Relaxed structures: Cmcm CrB(111) on P63/mmc TlInS2(0001)

6 cells of CrB(111) on 8 of TlInS2(0001), with [3-1-2] along [01-10]; the film is strained by +2.4% and +0.7% in the plane and −0.2% along its normal. The learned potential PET-MAD placed the film on the substrate, for up to three pairs of terminations. DFT then relaxed up to 6 Å on each side of the interface, with the rest of the substrate held and the rest of the film rigid, and the same atoms of each slab alone.

The interface (72 B, 72 Cr, 24 In, 48 S and 24 Tl atoms), relaxed in r2SCAN+rVV10:
240
Lattice="-5.7632 -3.3274 0 7.6843 -13.3096 0 0 0 48" pbc="T T F"
Tl 3.874 -15.507 6.903
Tl 1.953 -12.18 6.903
Tl 0.032 -8.852 6.903
Tl -1.889 -5.525 6.903
S 1.936 -14.407 8.841
S 0.015 -11.08 8.841
S -1.906 -7.752 8.841
S -3.827 -4.425 8.841
S 5.748 -14.425 8.878
S 3.827 -11.097 8.878
S 1.906 -7.77 8.878
S -0.015 -4.443 8.878
In 3.861 -13.297 10.299
In 7.665 -13.318 10.3
In 1.94 -9.97 10.299
In 5.744 -9.991 10.3
In 3.823 -6.663 10.3
In 0.019 -6.643 10.299
In -1.902 -3.315 10.299
In 1.902 -3.336 10.3
S 3.82 -15.539 11.739
S 1.899 -12.211 11.739
S 5.779 -12.189 11.744
S -0.023 -8.884 11.739
S 3.858 -8.861 11.744
S -1.944 -5.557 11.739
S 1.937 -5.534 11.744
S 0.016 -2.207 11.744
Tl 1.921 -14.419 14.016
Tl 0 -11.091 14.016
Tl 3.842 -11.091 14.016
Tl -1.921 -7.764 14.016
Tl 1.921 -7.764 14.016
Tl -3.842 -4.436 14.016
Tl 0 -4.436 14.016
Tl -1.921 -1.109 14.016
S 1.921 -12.2 16.289
S 5.763 -12.2 16.289
S 0 -8.873 16.289
S 3.842 -8.873 16.289
S -1.921 -5.546 16.289
S 1.921 -5.546 16.289
S -3.842 -2.218 16.289
S 0 -2.218 16.289
In 3.842 -13.31 17.733
In 1.921 -9.982 17.733
In 5.763 -9.982 17.733
In 0 -6.655 17.733
In 3.842 -6.655 17.733
In -1.921 -3.327 17.733
In 1.921 -3.327 17.733
In 0 0 17.733
S 1.921 -14.419 19.177
S 0 -11.091 19.177
S 3.842 -11.091 19.177
S -1.921 -7.764 19.177
S 1.921 -7.764 19.177
S -3.842 -4.436 19.177
S 0 -4.436 19.177
S -1.921 -1.109 19.177
Tl 1.921 -12.2 21.45
Tl 5.763 -12.2 21.45
Tl 0 -8.873 21.45
Tl 3.842 -8.873 21.45
Tl -1.921 -5.546 21.45
Tl 1.921 -5.546 21.45
Tl -3.842 -2.218 21.45
Tl 0 -2.218 21.45
S 1.925 -14.433 23.696
S 0.012 -11.063 23.724
S 3.826 -11.079 23.673
S -1.9 -7.778 23.741
S -0.003 -4.466 23.7
S -3.848 -4.443 23.712
S -1.974 -1.15 23.695
S 1.917 -7.761 23.753
In 3.827 -13.306 25.088
In 5.728 -9.976 25.148
In -1.931 -3.351 25.111
In -0.046 -0.031 25.143
In 1.953 -9.962 25.158
In 0.016 -6.654 25.161
In 3.839 -6.674 25.232
In 1.903 -3.365 25.165
S 5.726 -12.23 26.517
S -0.052 -2.24 26.532
S 1.94 -12.221 26.558
S 3.886 -8.88 26.63
S -1.936 -5.544 26.598
S 1.94 -5.527 26.641
S -0.004 -8.887 26.68
S -3.942 -2.285 26.688
Tl 1.746 -14.48 28.353
Tl -3.996 -4.56 28.376
Tl 0.157 -11.075 28.498
Tl -1.984 -7.7 28.472
B 6.735 -12.971 30.644
B 2.627 -12.395 30.625
B 0.073 -7.957 30.647
B 1.596 -4.082 30.635
B -2.492 -3.51 30.63
B 4.152 -8.536 30.654
Cr 1.291 -14.186 30.922
Cr -3.864 -5.278 30.93
Cr 2.873 -10.289 30.958
Cr -1.309 -9.73 30.963
Cr 0.312 -5.845 30.954
Cr -2.257 -1.415 30.96
B 3.404 -13.881 31.095
B 4.99 -10.009 31.081
B 0.831 -9.431 31.109
B 2.402 -5.566 31.097
B -1.73 -5.004 31.082
B -0.138 -1.124 31.102
Cr 4.773 -12.201 31.208
Cr 0.626 -11.643 31.173
Cr 2.216 -7.757 31.212
Cr -1.946 -7.227 31.153
Cr -0.36 -3.321 31.208
Cr -4.485 -2.769 31.236
B -2.706 -5.708 32.542
B 2.411 -14.572 32.567
B 4.021 -10.694 32.567
B -0.141 -10.143 32.558
B 1.45 -6.256 32.573
B -1.107 -1.818 32.575
Cr 6.776 -12.971 32.781
Cr 2.607 -12.43 32.766
Cr 4.224 -8.54 32.779
Cr 0.055 -7.986 32.784
Cr 1.663 -4.095 32.767
Cr -2.513 -3.557 32.778
Cr 4.518 -14.304 33.078
Cr 0.352 -13.74 33.093
Cr 1.956 -9.875 33.072
Cr -2.204 -9.304 33.067
Cr -0.612 -5.434 33.065
Cr -4.771 -4.869 33.094
B 4.754 -12.138 33.286
B 0.589 -11.586 33.287
B 2.193 -7.705 33.287
B -1.97 -7.148 33.278
B -0.37 -3.267 33.286
B -4.536 -2.709 33.293
B 3.688 -12.829 34.541
B -0.469 -12.273 34.547
B 1.131 -8.395 34.544
B -3.028 -7.837 34.54
B -1.432 -3.96 34.543
B -5.595 -3.399 34.548
Cr 2.333 -14.54 34.692
Cr 3.936 -10.657 34.691
Cr -0.227 -10.107 34.684
Cr 1.379 -6.224 34.688
Cr -2.787 -5.671 34.682
Cr -1.187 -1.788 34.695
Cr 5.806 -12.562 35.109
Cr 1.643 -12.007 35.109
Cr 3.244 -8.125 35.109
Cr -0.918 -7.57 35.109
Cr 0.683 -3.688 35.109
Cr -3.48 -3.134 35.109
B 4.448 -14.276 35.269
B 0.285 -13.722 35.269
B 1.886 -9.84 35.269
B -2.276 -9.285 35.269
B -0.675 -5.403 35.269
B -4.837 -4.849 35.269
B 3.378 -14.971 36.519
B 4.979 -11.089 36.519
B 0.817 -10.535 36.519
B 2.418 -6.653 36.519
B -1.745 -6.098 36.519
B -0.144 -2.216 36.519
Cr 3.622 -12.803 36.679
Cr -0.541 -12.249 36.679
Cr 1.06 -8.367 36.679
Cr -3.102 -7.812 36.679
Cr -1.501 -3.93 36.679
Cr -5.664 -3.376 36.679
Cr 1.344 -14.148 37.071
Cr 2.945 -10.266 37.071
Cr -1.217 -9.712 37.071
Cr 0.383 -5.83 37.071
Cr -3.779 -5.275 37.071
Cr -2.178 -1.393 37.071
B 5.742 -12.531 37.23
B 1.579 -11.976 37.23
B 3.18 -8.095 37.23
B -0.982 -7.54 37.23
B 0.619 -3.658 37.23
B -3.544 -3.103 37.23
B 4.688 -13.224 38.485
B 0.525 -12.67 38.485
B 2.126 -8.788 38.485
B -2.036 -8.233 38.485
B -0.435 -4.351 38.485
B -4.597 -3.797 38.485
Cr 3.301 -14.938 38.692
Cr 4.902 -11.056 38.692
Cr 0.74 -10.502 38.692
Cr 2.341 -6.62 38.692
Cr -1.821 -6.065 38.692
Cr -0.221 -2.183 38.692
Cr 6.816 -12.949 38.994
Cr 2.654 -12.394 38.994
Cr 4.255 -8.512 38.994
Cr 0.092 -7.958 38.994
Cr 1.693 -4.076 38.994
Cr -2.469 -3.521 38.994
B 1.248 -14.123 39.194
B 2.849 -10.241 39.194
B -1.313 -9.687 39.194
B 0.288 -5.805 39.194
B -3.874 -5.25 39.194
B -2.274 -1.368 39.194
Cr 4.625 -13.172 40.554
Cr 0.463 -12.618 40.554
Cr 2.064 -8.736 40.554
Cr -2.099 -8.181 40.554
Cr -0.498 -4.299 40.554
Cr -4.66 -3.745 40.554
B 6.041 -11.492 40.671
B 1.879 -10.938 40.671
B 3.48 -7.056 40.671
B -0.683 -6.501 40.671
B 0.918 -2.619 40.671
B -3.244 -2.065 40.671
Cr 2.394 -14.517 40.824
Cr 3.995 -10.635 40.824
Cr -0.168 -10.08 40.824
Cr 1.433 -6.199 40.824
Cr -2.729 -5.644 40.824
Cr -1.128 -1.762 40.824
B 6.832 -12.966 41.137
B 2.67 -12.411 41.137
B 4.27 -8.53 41.137
B 0.108 -7.975 41.137
B 1.709 -4.093 41.137
B -2.453 -3.538 41.137

The strained slab of Cmcm CrB(111) alone (72 B and 72 Cr atoms), relaxed in r2SCAN+rVV10:
144
Lattice="-5.7632 -3.3274 0 7.6843 -13.3096 0 0 0 24" pbc="T T F"
B 6.745 -12.964 6.736
B 2.583 -12.409 6.736
B 4.184 -8.527 6.736
B 0.022 -7.973 6.736
B 1.623 -4.091 6.736
B -2.54 -3.536 6.736
Cr 1.251 -14.178 7.065
Cr 2.851 -10.296 7.065
Cr -1.311 -9.742 7.066
Cr 0.29 -5.86 7.065
Cr -3.872 -5.305 7.065
Cr -2.272 -1.423 7.065
B 3.375 -13.89 7.174
B 4.976 -10.008 7.174
B 0.814 -9.454 7.174
B 2.414 -5.572 7.174
B -1.748 -5.017 7.174
B -0.147 -1.135 7.174
Cr 4.77 -12.209 7.315
Cr 0.608 -11.654 7.315
Cr 2.209 -7.773 7.315
Cr -1.954 -7.218 7.315
Cr -0.353 -3.336 7.315
Cr -4.515 -2.781 7.315
B 2.406 -14.587 8.67
B 4.007 -10.705 8.67
B -0.156 -10.15 8.67
B 1.445 -6.268 8.67
B -2.717 -5.714 8.67
B -1.116 -1.832 8.67
Cr 6.765 -12.991 8.887
Cr 2.603 -12.436 8.887
Cr 4.204 -8.555 8.887
Cr 0.042 -8 8.887
Cr 1.642 -4.118 8.887
Cr -2.52 -3.563 8.887
Cr 4.51 -14.316 9.176
Cr 0.348 -13.762 9.176
Cr 1.948 -9.88 9.176
Cr -2.214 -9.325 9.176
Cr -0.613 -5.443 9.176
Cr -4.775 -4.889 9.176
B 4.741 -12.152 9.393
B 0.579 -11.598 9.393
B 2.18 -7.716 9.393
B -1.982 -7.161 9.393
B -0.381 -3.279 9.393
B -4.544 -2.724 9.393
B 3.682 -12.843 10.651
B -0.48 -12.289 10.651
B 1.121 -8.407 10.651
B -3.042 -7.852 10.651
B -1.44 -3.97 10.651
B -5.603 -3.415 10.651
Cr 2.327 -14.556 10.796
Cr 3.928 -10.674 10.796
Cr -0.234 -10.119 10.796
Cr 1.367 -6.237 10.796
Cr -2.795 -5.683 10.796
Cr -1.194 -1.801 10.796
Cr 5.798 -12.575 11.216
Cr 1.635 -12.021 11.216
Cr 3.236 -8.139 11.216
Cr -0.926 -7.584 11.216
Cr 0.675 -3.702 11.216
Cr -3.488 -3.148 11.216
B 4.44 -14.29 11.375
B 0.277 -13.736 11.375
B 1.878 -9.854 11.375
B -2.284 -9.299 11.375
B -0.683 -5.417 11.375
B -4.846 -4.863 11.375
B 3.37 -14.985 12.625
B 4.971 -11.103 12.625
B 0.809 -10.548 12.625
B 2.41 -6.667 12.625
B -1.753 -6.112 12.625
B -0.152 -2.23 12.625
Cr 3.614 -12.817 12.785
Cr -0.549 -12.263 12.785
Cr 1.052 -8.381 12.785
Cr -3.11 -7.826 12.785
Cr -1.509 -3.944 12.785
Cr -5.672 -3.39 12.785
Cr 1.336 -14.162 13.178
Cr 2.937 -10.28 13.178
Cr -1.226 -9.725 13.178
Cr 0.375 -5.844 13.178
Cr -3.787 -5.289 13.178
Cr -2.186 -1.407 13.178
B 5.734 -12.545 13.336
B 1.571 -11.99 13.336
B 3.172 -8.108 13.336
B -0.99 -7.554 13.336
B 0.611 -3.672 13.336
B -3.552 -3.117 13.336
B 4.68 -13.238 14.591
B 0.517 -12.684 14.591
B 2.118 -8.802 14.591
B -2.044 -8.247 14.591
B -0.443 -4.365 14.591
B -4.606 -3.811 14.591
Cr 3.293 -14.952 14.799
Cr 4.894 -11.07 14.799
Cr 0.732 -10.516 14.799
Cr 2.333 -6.634 14.799
Cr -1.83 -6.079 14.799
Cr -0.229 -2.197 14.799
Cr 6.808 -12.963 15.101
Cr 2.646 -12.408 15.101
Cr 4.247 -8.526 15.101
Cr 0.084 -7.972 15.101
Cr 1.685 -4.09 15.101
Cr -2.477 -3.535 15.101
B 1.24 -14.137 15.3
B 2.841 -10.255 15.3
B -1.321 -9.701 15.3
B 0.28 -5.819 15.3
B -3.883 -5.264 15.3
B -2.282 -1.382 15.3
Cr 4.617 -13.186 16.66
Cr 0.455 -12.632 16.66
Cr 2.056 -8.75 16.66
Cr -2.107 -8.195 16.66
Cr -0.506 -4.313 16.66
Cr -4.668 -3.759 16.66
B 6.033 -11.506 16.777
B 1.871 -10.952 16.777
B 3.472 -7.07 16.777
B -0.691 -6.515 16.777
B 0.91 -2.633 16.777
B -3.252 -2.079 16.777
Cr 2.386 -14.531 16.93
Cr 3.986 -10.649 16.93
Cr -0.176 -10.094 16.93
Cr 1.425 -6.212 16.93
Cr -2.737 -5.658 16.93
Cr -1.136 -1.776 16.93
B 6.824 -12.98 17.243
B 2.661 -12.425 17.243
B 4.262 -8.543 17.243
B 0.1 -7.989 17.243
B 1.701 -4.107 17.243
B -2.461 -3.552 17.243
